Relaxed crystal structures

In2SeS (P3m1), relaxed in vdW-DF-cx:
{"group": "P3m1", "cell": {"a": 4.012, "c": 9.173}, "sites": [["In", "1a", 0, 0, 0], ["In", "1b", "1/3", "2/3", 0.4305], ["Se", "1a", 0, 0, 0.5697], ["S", "1b", "1/3", "2/3", 0.1678]]}

Ga2SeS (P3m1), relaxed in vdW-DF-cx:
{"group": "P3m1", "cell": {"a": 3.762, "c": 8.722}, "sites": [["Ga", "1a", 0, 0, 0], ["Ga", "1b", "1/3", "2/3", 0.4184], ["Se", "1a", 0, 0, 0.5515], ["S", "1b", "1/3", "2/3", 0.1632]]}

In2TeS (P3m1), relaxed in vdW-DF-cx:
{"group": "P3m1", "cell": {"a": 4.231, "c": 9.385}, "sites": [["In", "1a", 0, 0, 0], ["In", "1b", "1/3", "2/3", 0.4098], ["Te", "1a", 0, 0, 0.5616], ["S", "1b", "1/3", "2/3", 0.1525]]}

Ga2TeS (P3m1), relaxed in vdW-DF-cx:
{"group": "P3m1", "cell": {"a": 4.001, "c": 8.915}, "sites": [["Ga", "1a", 0, 0, 0], ["Ga", "1b", "1/3", "2/3", 0.3995], ["Te", "1a", 0, 0, 0.5451], ["S", "1b", "1/3", "2/3", 0.1494]]}

Al2SeS (P3m1), relaxed in vdW-DF-cx:
{"group": "P3m1", "cell": {"a": 3.672, "c": 8.771}, "sites": [["Al", "1a", 0, 0, 0], ["Al", "1b", "1/3", "2/3", 0.4165], ["Se", "1a", 0, 0, 0.5499], ["S", "1b", "1/3", "2/3", 0.1633]]}

InS (P3m1), relaxed in vdW-DF-cx:
{"group": "P3m1", "cell": {"a": 3.9, "c": 9.067}, "sites": [["In", "1a", 0, 0, 0], ["In", "1b", "1/3", "2/3", 0.441], ["S", "1a", 0, 0, 0.5679], ["S", "1b", "1/3", "2/3", 0.1757]]}

InAlS2 (P3m1), relaxed in vdW-DF-cx:
{"group": "P3m1", "cell": {"a": 3.676, "c": 8.889}, "sites": [["In", "1a", 0, 0, 0], ["Al", "1b", "1/3", "2/3", 0.4373], ["S", "1a", 0, 0, 0.5475], ["S", "1b", "1/3", "2/3", 0.1922]]}
